Relaxed structures from a DFT study of Sn at the Σ7 (321)[-111] symmetric tilt grain boundary in bcc Mo

They can include metastable forms and reference structures, such as a clean host or a free molecule. Learned potentials proposed many of the starting structures, and made any amorphous part.

A periodic cell (Mo149Sn), relaxed in r2SCAN with the first 20 atoms held:
150
Lattice="7.2764 6.8065 0 -6.3669 6.8065 0 0 0 25.7458" pbc="T T T"
Mo -0.894 1.156 0.536
Mo -4.533 7.961 0.536
Mo -1.804 7.962 0.536
Mo 0.925 7.962 0.536
Mo 3.654 7.962 0.536
Mo -1.869 3.673 0.943
Mo 0.859 3.672 0.943
Mo 3.588 3.673 0.943
Mo -0.05 10.479 0.943
Mo 2.678 10.479 0.943
Mo 0.036 1.312 23.963
Mo -3.602 8.119 23.963
Mo -0.873 8.119 23.963
Mo 1.855 8.119 23.963
Mo 4.584 8.119 23.963
Mo -2.767 5.698 24.999
Mo -0.039 5.698 24.999
Mo 2.69 5.698 24.999
Mo 5.419 5.698 24.999
Mo 1.78 12.504 24.999
Mo -5.47 5.993 2.038
Mo -2.742 5.993 2.039
Mo -0.012 5.993 2.039
Mo 2.717 5.994 2.039
Mo 5.445 5.994 2.04
Mo -0.016 1.679 2.895
Mo -3.653 8.484 2.894
Mo -0.925 8.485 2.893
Mo 1.804 8.485 2.894
Mo 4.533 8.485 2.895
Mo -3.645 4.064 3.631
Mo -0.916 4.065 3.631
Mo 1.813 4.064 3.631
Mo -1.825 10.87 3.63
Mo 0.904 10.87 3.631
Mo -4.572 6.495 4.533
Mo -1.844 6.494 4.532
Mo 0.885 6.496 4.531
Mo 3.614 6.496 4.53
Mo 6.344 6.495 4.532
Mo -1.842 2.129 5.366
Mo 0.887 2.129 5.363
Mo -2.752 8.934 5.365
Mo -0.021 8.935 5.363
Mo 2.707 8.936 5.365
Mo -2.74 4.544 6.185
Mo -0.012 4.543 6.186
Mo 2.717 4.545 6.183
Mo -0.92 11.353 6.182
Mo 1.807 11.352 6.184
Mo -0.015 0.182 7.044
Mo -3.654 6.986 7.043
Mo -0.925 6.983 7.037
Mo 1.805 6.986 7.037
Mo 4.533 6.987 7.041
Mo -0.923 2.603 7.905
Mo 1.809 2.605 7.912
Mo -1.829 9.411 7.897
Mo 0.896 9.411 7.901
Mo 3.623 9.411 7.907
Mo -4.556 5.012 8.694
Mo -1.828 5.012 8.695
Mo 0.9 5.019 8.695
Mo 3.628 5.021 8.686
Mo -0.004 11.828 8.693
Mo -2.725 7.467 9.544
Mo 0.006 7.468 9.542
Mo -5.463 7.473 9.562
Mo 2.721 7.481 9.554
Mo 5.446 7.473 9.561
Mo -0.003 3.046 10.495
Mo -2.727 3.055 10.515
Mo 2.735 3.051 10.468
Mo -0.901 9.863 10.468
Mo 1.82 9.86 10.499
Mo -3.677 5.45 11.098
Mo -0.943 5.451 11.108
Mo 1.781 5.459 11.095
Mo 4.51 5.468 11.082
Mo 0.877 12.271 11.1
Mo -1.777 7.848 12.034
Mo -0.889 1.091 12.114
Mo -4.532 7.894 12.09
Mo 0.934 7.927 12.108
Mo 3.66 7.913 12.114
Mo -2.765 5.692 13.424
Mo -0.029 5.726 13.431
Mo 5.422 5.676 13.424
Mo 2.678 5.792 13.432
Mo 1.785 12.517 13.424
Sn -2.737 9.996 13.578
Mo -1.788 3.17 13.798
Mo 0.799 3.206 13.789
Mo 0.136 9.95 13.821
Mo 2.748 9.98 13.789
Mo 6.356 7.64 14.911
Mo -4.547 7.684 14.902
Mo 0.918 7.657 14.941
Mo 3.644 7.664 14.931
Mo -1.809 7.634 14.95
Mo -3.634 5.148 15.771
Mo 4.55 5.148 15.795
Mo -0.914 5.156 15.779
Mo 1.82 5.159 15.806
Mo 0.925 11.959 15.776
Mo -0.009 2.76 16.515
Mo 2.724 2.763 16.541
Mo -0.908 9.572 16.545
Mo 1.824 9.567 16.531
Mo 4.548 9.571 16.513
Mo -5.443 7.132 17.404
Mo -2.71 7.129 17.418
Mo 0.02 7.124 17.431
Mo 2.745 7.133 17.428
Mo 5.474 7.121 17.416
Mo -1.808 4.684 18.253
Mo 0.919 4.689 18.255
Mo 3.655 4.687 18.267
Mo 0.021 11.492 18.257
Mo 2.744 11.491 18.254
Mo -0.902 2.264 19.07
Mo 1.827 2.264 19.066
Mo -1.812 9.071 19.078
Mo 0.916 9.07 19.073
Mo 3.648 9.067 19.073
Mo -3.63 6.625 19.922
Mo -0.901 6.622 19.933
Mo 1.829 6.623 19.935
Mo 4.56 6.622 19.93
Mo 0.92 13.432 19.926
Mo -2.718 4.191 20.797
Mo 0.012 4.186 20.796
Mo 2.74 4.189 20.798
Mo -0.895 10.996 20.8
Mo 1.833 10.996 20.796
Mo 0.912 1.777 21.58
Mo -2.727 8.585 21.576
Mo 0.004 8.585 21.579
Mo 2.734 8.585 21.579
Mo 5.462 8.585 21.577
Mo -4.548 6.111 22.437
Mo -1.82 6.11 22.436
Mo 0.909 6.11 22.441
Mo 3.638 6.11 22.44
Mo 6.367 6.109 22.439
Mo -0.919 3.73 23.407
Mo 1.81 3.73 23.408
Mo -1.828 10.536 23.409
Mo 0.902 10.537 23.41
Mo 3.63 10.537 23.41

A periodic cell (Mo149Sn), relaxed in r2SCAN with the first 20 atoms held:
150
Lattice="7.2764 6.8065 0 -6.3669 6.8065 0 0 0 25.7458" pbc="T T T"
Mo -0.894 1.156 0.536
Mo -4.533 7.961 0.536
Mo -1.804 7.962 0.536
Mo 0.925 7.962 0.536
Mo 3.654 7.962 0.536
Mo -1.869 3.673 0.943
Mo 0.859 3.672 0.943
Mo 3.588 3.673 0.943
Mo -0.05 10.479 0.943
Mo 2.678 10.479 0.943
Mo 0.036 1.312 23.963
Mo -3.602 8.119 23.963
Mo -0.873 8.119 23.963
Mo 1.855 8.119 23.963
Mo 4.584 8.119 23.963
Mo -2.767 5.698 24.999
Mo -0.039 5.698 24.999
Mo 2.69 5.698 24.999
Mo 5.419 5.698 24.999
Mo 1.78 12.504 24.999
Mo -5.468 6.001 2.039
Mo -2.736 5.999 2.035
Mo -0.01 6 2.039
Mo 2.718 6 2.038
Mo 5.446 6.002 2.04
Mo -0.014 1.691 2.891
Mo -3.651 8.495 2.894
Mo -0.925 8.494 2.892
Mo 1.806 8.494 2.892
Mo 4.535 8.496 2.892
Mo -3.64 4.076 3.629
Mo -0.911 4.074 3.633
Mo 1.817 4.075 3.631
Mo -1.822 10.88 3.63
Mo 0.906 10.88 3.628
Mo -4.566 6.51 4.524
Mo -1.838 6.509 4.533
Mo 0.892 6.51 4.53
Mo 3.618 6.51 4.531
Mo 6.348 6.511 4.527
Mo -1.835 2.148 5.362
Mo 0.895 2.143 5.371
Mo -2.746 8.951 5.37
Mo -0.015 8.951 5.364
Mo 2.715 8.951 5.36
Mo -2.732 4.567 6.185
Mo -0.001 4.565 6.187
Mo 2.723 4.566 6.181
Mo -0.913 11.372 6.179
Mo 1.816 11.373 6.181
Mo -0.004 0.207 7.037
Mo -3.642 7.005 7.039
Mo -0.909 7.004 7.04
Mo 1.807 7.008 7.048
Mo 4.542 7.008 7.036
Mo -0.915 2.631 7.91
Mo 1.811 2.636 7.916
Mo -1.828 9.437 7.897
Mo 0.916 9.431 7.887
Mo 3.633 9.432 7.901
Mo -4.55 5.035 8.687
Mo -1.816 5.035 8.685
Mo 0.922 5.035 8.7
Mo 3.638 5.052 8.684
Mo 0.005 11.854 8.676
Mo -2.744 7.494 9.521
Mo 2.743 7.504 9.545
Mo -5.46 7.503 9.553
Mo 0.001 7.507 9.569
Mo 5.462 7.51 9.558
Mo -0.84 9.949 10.386
Mo -2.712 3.079 10.516
Mo 0.009 3.089 10.507
Mo 2.741 3.068 10.534
Mo 1.87 9.909 10.498
Mo -3.67 5.508 11.089
Mo -0.936 5.469 11.073
Mo 1.801 5.488 11.092
Mo 4.518 5.499 11.088
Mo 0.877 12.297 11.083
Mo -0.849 1.12 12.121
Mo -4.594 7.909 12.127
Mo 3.704 7.933 12.127
Mo 1.106 7.959 12.126
Sn -1.722 8.034 12.164
Mo -2.767 5.642 13.428
Mo -0.029 5.687 13.412
Mo 2.701 5.663 13.421
Mo 5.442 5.668 13.41
Mo 1.796 12.463 13.412
Mo -1.798 3.16 13.819
Mo 0.907 3.18 13.828
Mo -2.777 10.022 13.94
Mo 0.043 9.95 13.862
Mo 2.752 9.963 13.86
Mo -4.574 7.611 14.94
Mo 0.901 7.623 14.93
Mo 3.633 7.628 14.928
Mo 6.35 7.622 14.912
Mo -1.84 7.619 14.956
Mo -3.638 5.121 15.779
Mo -0.906 5.126 15.78
Mo 1.808 5.138 15.787
Mo 4.547 5.132 15.783
Mo 0.907 11.923 15.777
Mo -0.019 2.741 16.515
Mo 2.706 2.749 16.513
Mo -0.919 9.543 16.541
Mo 1.809 9.544 16.529
Mo 4.537 9.545 16.525
Mo -5.454 7.108 17.418
Mo -2.727 7.106 17.421
Mo 0.002 7.108 17.424
Mo 2.731 7.107 17.422
Mo 5.465 7.107 17.418
Mo -1.814 4.664 18.258
Mo 0.913 4.663 18.262
Mo 3.642 4.668 18.259
Mo 0.005 11.47 18.257
Mo 2.733 11.472 18.26
Mo -0.912 2.242 19.073
Mo 1.813 2.242 19.074
Mo 3.637 9.05 19.075
Mo -1.826 9.052 19.074
Mo 0.908 9.051 19.079
Mo -3.638 6.606 19.935
Mo -0.909 6.607 19.931
Mo 1.821 6.607 19.933
Mo 4.551 6.606 19.931
Mo 0.911 13.413 19.933
Mo -2.723 4.178 20.8
Mo 0.005 4.178 20.801
Mo 2.734 4.178 20.801
Mo -0.905 10.983 20.801
Mo 1.824 10.982 20.798
Mo 0.908 1.767 21.576
Mo -2.73 8.573 21.579
Mo -0.002 8.574 21.578
Mo 2.728 8.572 21.578
Mo 5.457 8.574 21.578
Mo -4.551 6.103 22.439
Mo -1.822 6.102 22.441
Mo 0.904 6.102 22.441
Mo 3.634 6.103 22.441
Mo 6.363 6.103 22.44
Mo -0.92 3.726 23.41
Mo 1.808 3.727 23.411
Mo -1.829 10.533 23.41
Mo 0.9 10.533 23.412
Mo 3.628 10.533 23.409

A periodic cell (Mo149Sn), relaxed in r2SCAN with the first 20 atoms held:
150
Lattice="7.2764 6.8065 0 -6.3669 6.8065 0 0 0 25.7458" pbc="T T T"
Mo -0.894 1.156 0.536
Mo -4.533 7.961 0.536
Mo -1.804 7.962 0.536
Mo 0.925 7.962 0.536
Mo 3.654 7.962 0.536
Mo -1.869 3.673 0.943
Mo 0.859 3.672 0.943
Mo 3.588 3.673 0.943
Mo -0.05 10.479 0.943
Mo 2.678 10.479 0.943
Mo 0.036 1.312 23.963
Mo -3.602 8.119 23.963
Mo -0.873 8.119 23.963
Mo 1.855 8.119 23.963
Mo 4.584 8.119 23.963
Mo -2.767 5.698 24.999
Mo -0.039 5.698 24.999
Mo 2.69 5.698 24.999
Mo 5.419 5.698 24.999
Mo 1.78 12.504 24.999
Mo -5.475 6.009 2.041
Mo -2.746 6.009 2.043
Mo -0.015 6.008 2.038
Mo 2.714 6.009 2.041
Mo 5.442 6.009 2.04
Mo -0.021 1.705 2.889
Mo -3.661 8.512 2.895
Mo -0.929 8.511 2.891
Mo 1.799 8.513 2.892
Mo 4.529 8.513 2.892
Mo -3.649 4.095 3.632
Mo -0.92 4.09 3.634
Mo 1.81 4.093 3.634
Mo -1.825 10.9 3.63
Mo 0.901 10.899 3.633
Mo -4.577 6.538 4.537
Mo -1.848 6.534 4.528
Mo 0.879 6.535 4.527
Mo 3.612 6.535 4.529
Mo 6.34 6.538 4.534
Mo -1.842 2.177 5.369
Mo 0.886 2.175 5.374
Mo -2.753 8.981 5.362
Mo -0.031 8.983 5.37
Mo 2.707 8.979 5.366
Mo -2.748 4.596 6.188
Mo -0.021 4.602 6.185
Mo 2.712 4.598 6.169
Mo -0.923 11.403 6.179
Mo 1.804 11.402 6.183
Mo -0.023 0.236 7.05
Mo -3.659 7.038 7.039
Mo -0.926 7.039 7.036
Mo 1.8 7.05 7.029
Mo 4.527 7.036 7.042
Mo -0.934 2.66 7.911
Mo 1.789 2.666 7.887
Mo -1.848 9.476 7.904
Mo 0.895 9.471 7.896
Mo 3.62 9.473 7.917
Mo -4.567 5.071 8.693
Mo -1.84 5.073 8.685
Mo 0.889 5.08 8.661
Mo 3.619 5.097 8.657
Mo -0.003 11.894 8.681
Mo -2.729 7.511 9.535
Mo -0.009 7.552 9.534
Mo 5.446 7.545 9.567
Mo -5.453 7.574 9.577
Mo 2.717 7.561 9.555
Mo -2.722 3.115 10.542
Mo -0.799 9.906 10.504
Mo 1.825 9.921 10.542
Mo -0.058 3.142 10.556
Sn 2.78 3.129 10.752
Mo -3.694 5.52 11.075
Mo 4.484 5.511 11.067
Mo -0.965 5.557 11.075
Mo 1.734 5.635 11.062
Mo 0.847 12.341 11.075
Mo -0.913 1.099 12.133
Mo -1.811 7.915 12.118
Mo 0.935 7.932 12.148
Mo 3.669 7.929 12.132
Mo -4.592 7.825 12.224
Mo -2.744 5.6 13.402
Mo -0.021 5.603 13.394
Mo 2.705 5.611 13.408
Mo 5.43 5.613 13.4
Mo 1.797 12.396 13.398
Mo 2.771 9.901 13.845
Mo -1.786 3.105 13.859
Mo 0.929 3.095 13.895
Mo -2.692 9.9 13.904
Mo 0.027 9.913 13.867
Mo -4.532 7.558 14.949
Mo -1.808 7.57 14.92
Mo 0.919 7.579 14.923
Mo 3.643 7.571 14.916
Mo 6.375 7.562 14.917
Mo -3.627 5.085 15.774
Mo -0.898 5.094 15.771
Mo 1.829 5.091 15.776
Mo 4.557 5.092 15.773
Mo 0.918 11.889 15.778
Mo 0.005 2.698 16.515
Mo 2.736 2.699 16.533
Mo -0.905 9.505 16.528
Mo 1.821 9.505 16.524
Mo 4.553 9.504 16.52
Mo -5.436 7.071 17.421
Mo -2.705 7.071 17.424
Mo 0.02 7.072 17.42
Mo 2.749 7.073 17.417
Mo 5.477 7.074 17.415
Mo -1.799 4.631 18.255
Mo 0.927 4.632 18.255
Mo 3.657 4.635 18.255
Mo 0.018 11.439 18.255
Mo 2.748 11.438 18.255
Mo -0.901 2.216 19.073
Mo 1.828 2.217 19.072
Mo -1.809 9.024 19.074
Mo 0.92 9.023 19.073
Mo 3.647 9.022 19.071
Mo -3.625 6.582 19.93
Mo -0.895 6.583 19.93
Mo 1.831 6.583 19.929
Mo 4.56 6.583 19.929
Mo 0.921 13.389 19.928
Mo -2.714 4.159 20.798
Mo 0.014 4.159 20.8
Mo 2.743 4.159 20.799
Mo -0.895 10.966 20.798
Mo 1.834 10.965 20.798
Mo 0.916 1.75 21.577
Mo -2.722 8.557 21.577
Mo 0.007 8.557 21.577
Mo 2.736 8.557 21.576
Mo 5.463 8.557 21.575
Mo -4.547 6.092 22.441
Mo -1.818 6.092 22.442
Mo 0.91 6.092 22.442
Mo 3.638 6.093 22.441
Mo 6.368 6.092 22.44
Mo -0.915 3.72 23.411
Mo 1.813 3.721 23.411
Mo -1.825 10.527 23.412
Mo 0.903 10.527 23.412
Mo 3.632 10.527 23.412

A periodic cell (Mo149Sn), relaxed in r2SCAN with the first 20 atoms held:
150
Lattice="7.2764 6.8065 0 -6.3669 6.8065 0 0 0 25.7458" pbc="T T T"
Mo -0.894 1.156 0.536
Mo -4.533 7.961 0.536
Mo -1.804 7.962 0.536
Mo 0.925 7.962 0.536
Mo 3.654 7.962 0.536
Mo -1.869 3.673 0.943
Mo 0.859 3.672 0.943
Mo 3.588 3.673 0.943
Mo -0.05 10.479 0.943
Mo 2.678 10.479 0.943
Mo 0.036 1.312 23.963
Mo -3.602 8.119 23.963
Mo -0.873 8.119 23.963
Mo 1.855 8.119 23.963
Mo 4.584 8.119 23.963
Mo -2.767 5.698 24.999
Mo -0.039 5.698 24.999
Mo 2.69 5.698 24.999
Mo 5.419 5.698 24.999
Mo 1.78 12.504 24.999
Mo -5.474 5.984 2.042
Mo -2.747 5.985 2.042
Mo -0.018 5.984 2.041
Mo 2.71 5.985 2.042
Mo 5.44 5.984 2.039
Mo -0.021 1.661 2.898
Mo -3.659 8.468 2.898
Mo -0.929 8.467 2.897
Mo 1.799 8.467 2.899
Mo 4.527 8.468 2.898
Mo -3.651 4.045 3.634
Mo -0.923 4.044 3.63
Mo 1.805 4.046 3.633
Mo -1.833 10.851 3.633
Mo 0.896 10.852 3.631
Mo -4.581 6.47 4.537
Mo -1.851 6.471 4.536
Mo 0.876 6.47 4.537
Mo 3.605 6.47 4.536
Mo 6.333 6.471 4.535
Mo -1.854 2.1 5.369
Mo 0.877 2.101 5.37
Mo -2.76 8.906 5.366
Mo -0.032 8.906 5.37
Mo 2.695 8.906 5.369
Mo -2.751 4.512 6.189
Mo -0.026 4.514 6.192
Mo 2.703 4.512 6.19
Mo -0.937 11.319 6.188
Mo 1.793 11.318 6.188
Mo -0.033 0.14 7.04
Mo -3.667 6.946 7.04
Mo -0.938 6.945 7.049
Mo 1.791 6.946 7.048
Mo 4.516 6.948 7.044
Mo -0.941 2.561 7.907
Mo 1.789 2.56 7.903
Mo -1.85 9.366 7.908
Mo 0.879 9.367 7.905
Mo 3.602 9.37 7.908
Mo -4.577 4.976 8.695
Mo -1.842 4.973 8.712
Mo 0.884 4.974 8.713
Mo 3.604 4.978 8.71
Mo -0.034 11.781 8.701
Mo -5.481 7.422 9.55
Mo -2.745 7.415 9.554
Mo -0.013 7.413 9.562
Mo 2.702 7.419 9.565
Mo 5.428 7.429 9.553
Mo -2.761 3.018 10.496
Mo -0.039 3.01 10.489
Mo 2.683 3.01 10.495
Mo -0.939 9.822 10.479
Mo 1.783 9.823 10.5
Mo -3.692 5.398 11.115
Mo -0.94 5.394 11.142
Mo 4.49 5.407 11.122
Mo 0.847 12.209 11.103
Mo 1.772 5.379 11.165
Mo -4.58 7.846 12.05
Mo -1.831 7.881 12.035
Mo -0.917 1.074 12.087
Mo 0.916 7.903 12.091
Mo 3.646 7.896 12.094
Mo 3.565 3.357 13.246
Mo -2.8 5.695 13.424
Mo 5.433 5.749 13.44
Mo 1.763 12.522 13.425
Mo -0.064 5.807 13.476
Mo 2.679 5.808 13.467
Mo 0.901 3.257 13.574
Mo -1.788 3.22 13.712
Mo 0.061 10.001 13.701
Mo 2.752 9.987 13.679
Sn -1.776 7.861 14.836
Mo -4.592 7.705 14.87
Mo 3.685 7.725 14.932
Mo 6.406 7.725 14.901
Mo 1.023 7.738 14.958
Mo -3.631 5.187 15.775
Mo -0.9 5.177 15.79
Mo 1.844 5.183 15.782
Mo 4.567 5.184 15.771
Mo 0.926 11.993 15.776
Mo 0.013 2.817 16.49
Mo 2.748 2.795 16.463
Mo 1.86 9.631 16.53
Mo 4.56 9.61 16.504
Mo -0.838 9.666 16.618
Mo -5.43 7.167 17.397
Mo -2.716 7.152 17.441
Mo 0.025 7.168 17.407
Mo 2.773 7.159 17.428
Mo 5.497 7.17 17.409
Mo 0.947 4.708 18.239
Mo 3.666 4.726 18.25
Mo -1.794 4.71 18.254
Mo 0.035 11.537 18.262
Mo 2.753 11.524 18.255
Mo 1.836 2.3 19.05
Mo -0.888 2.295 19.058
Mo -1.801 9.1 19.075
Mo 0.943 9.096 19.087
Mo 3.661 9.095 19.071
Mo -3.614 6.649 19.921
Mo -0.884 6.644 19.929
Mo 1.832 6.648 19.917
Mo 4.571 6.646 19.927
Mo 0.936 13.466 19.925
Mo -2.707 4.209 20.79
Mo 0.024 4.207 20.788
Mo 2.748 4.206 20.789
Mo -0.887 11.016 20.794
Mo 1.843 11.018 20.792
Mo 0.921 1.79 21.569
Mo -2.723 8.602 21.569
Mo 0.01 8.6 21.576
Mo 2.743 8.6 21.579
Mo 5.469 8.603 21.578
Mo -4.542 6.12 22.439
Mo -1.813 6.122 22.429
Mo 0.917 6.119 22.434
Mo 3.643 6.121 22.433
Mo 6.373 6.121 22.437
Mo -0.915 3.737 23.398
Mo 1.814 3.736 23.404
Mo -1.825 10.542 23.404
Mo 0.903 10.541 23.406
Mo 3.632 10.545 23.404

A periodic cell (Mo149Sn), relaxed in r2SCAN with the first 20 atoms held:
150
Lattice="7.2764 6.8065 0 -6.3669 6.8065 0 0 0 25.7458" pbc="T T T"
Mo -0.894 1.156 0.536
Mo -4.533 7.961 0.536
Mo -1.804 7.962 0.536
Mo 0.925 7.962 0.536
Mo 3.654 7.962 0.536
Mo -1.869 3.673 0.943
Mo 0.859 3.672 0.943
Mo 3.588 3.673 0.943
Mo -0.05 10.479 0.943
Mo 2.678 10.479 0.943
Mo 0.036 1.312 23.963
Mo -3.602 8.119 23.963
Mo -0.873 8.119 23.963
Mo 1.855 8.119 23.963
Mo 4.584 8.119 23.963
Mo -2.767 5.698 24.999
Mo -0.039 5.698 24.999
Mo 2.69 5.698 24.999
Mo 5.419 5.698 24.999
Mo 1.78 12.504 24.999
Mo -5.476 6.004 2.041
Mo -2.748 6.004 2.04
Mo -0.02 6.006 2.041
Mo 2.71 6.005 2.04
Mo 5.439 6.004 2.041
Mo -0.024 1.695 2.893
Mo -3.662 8.503 2.891
Mo -0.935 8.503 2.893
Mo 1.795 8.504 2.892
Mo 4.523 8.502 2.893
Mo -3.655 4.083 3.632
Mo -0.925 4.082 3.632
Mo 1.805 4.082 3.627
Mo -1.834 10.889 3.631
Mo 0.894 10.889 3.631
Mo -4.586 6.518 4.531
Mo -1.856 6.521 4.529
Mo 0.873 6.521 4.528
Mo 3.602 6.521 4.531
Mo 6.331 6.52 4.531
Mo -1.855 2.155 5.367
Mo 0.874 2.155 5.364
Mo -2.765 8.963 5.366
Mo -0.034 8.965 5.365
Mo 2.693 8.965 5.367
Mo -2.758 4.576 6.18
Mo -0.028 4.575 6.173
Mo 2.705 4.576 6.181
Mo -0.936 11.383 6.181
Mo 1.791 11.384 6.187
Mo -0.033 0.214 7.044
Mo -3.671 7.02 7.038
Mo -0.942 7.022 7.036
Mo 1.79 7.025 7.037
Mo 4.517 7.018 7.039
Mo -0.947 2.64 7.909
Mo 1.783 2.642 7.906
Mo 3.603 9.447 7.915
Mo -1.85 9.452 7.906
Mo 0.871 9.453 7.912
Mo 0.869 5.051 8.649
Mo -4.571 5.049 8.687
Mo -1.844 5.056 8.679
Mo 3.615 5.053 8.683
Mo -0.034 11.858 8.703
Mo -2.753 7.526 9.543
Mo -0.027 7.533 9.548
Mo 2.695 7.525 9.544
Mo -5.485 7.519 9.551
Mo 5.43 7.516 9.558
Mo -2.743 3.091 10.531
Mo -0.02 3.087 10.526
Mo 2.712 3.081 10.488
Mo -0.927 9.9 10.543
Mo 1.8 9.901 10.538
Mo 1.695 5.518 10.993
Mo -3.686 5.51 11.075
Mo -0.978 5.508 11.062
Mo 4.466 5.513 11.081
Mo 0.861 12.321 11.074
Mo -0.883 1.128 12.12
Mo -4.541 7.918 12.106
Mo -1.805 7.924 12.12
Mo 0.925 7.925 12.129
Mo 3.683 7.956 12.126
Mo -0.071 5.644 13.394
Sn 2.743 5.575 13.403
Mo 5.522 5.646 13.393
Mo -2.752 5.655 13.402
Mo 1.821 12.446 13.396
Mo -1.752 3.131 13.819
Mo 0.961 3.151 13.832
Mo -2.601 9.81 13.818
Mo 0.082 9.931 13.84
Mo 2.801 9.945 13.839
Mo -4.529 7.61 14.919
Mo -1.785 7.599 14.928
Mo 0.949 7.588 14.904
Mo 6.412 7.619 14.917
Mo 3.713 7.656 14.939
Mo 4.563 5.12 15.749
Mo -3.612 5.116 15.772
Mo -0.898 5.106 15.786
Mo 0.94 11.916 15.774
Mo 1.801 5.11 15.858
Mo 0.008 2.724 16.518
Mo 2.745 2.72 16.535
Mo -0.881 9.523 16.516
Mo 1.834 9.534 16.524
Mo 4.562 9.531 16.532
Mo -5.428 7.092 17.417
Mo -2.702 7.099 17.422
Mo 0.03 7.104 17.419
Mo 2.763 7.095 17.431
Mo 5.495 7.093 17.421
Mo 0.021 11.461 18.24
Mo -1.791 4.659 18.26
Mo 0.931 4.652 18.279
Mo 3.673 4.652 18.256
Mo 2.755 11.458 18.253
Mo -0.894 2.235 19.071
Mo 1.835 2.237 19.072
Mo -1.799 9.044 19.072
Mo 0.926 9.04 19.072
Mo 3.656 9.042 19.071
Mo -3.62 6.601 19.93
Mo -0.892 6.598 19.929
Mo 1.841 6.6 19.93
Mo 4.571 6.596 19.929
Mo 0.93 13.404 19.929
Mo -2.713 4.171 20.8
Mo 0.017 4.17 20.808
Mo 2.75 4.17 20.797
Mo -0.888 10.976 20.798
Mo 1.837 10.979 20.797
Mo 0.919 1.76 21.578
Mo -2.719 8.568 21.576
Mo 0.01 8.568 21.577
Mo 2.739 8.567 21.577
Mo 5.467 8.565 21.578
Mo -4.545 6.098 22.441
Mo -1.818 6.1 22.443
Mo 0.912 6.099 22.441
Mo 3.641 6.097 22.441
Mo 6.369 6.1 22.441
Mo -0.912 3.724 23.409
Mo 1.817 3.724 23.416
Mo -1.824 10.53 23.412
Mo 0.904 10.531 23.411
Mo 3.632 10.53 23.41
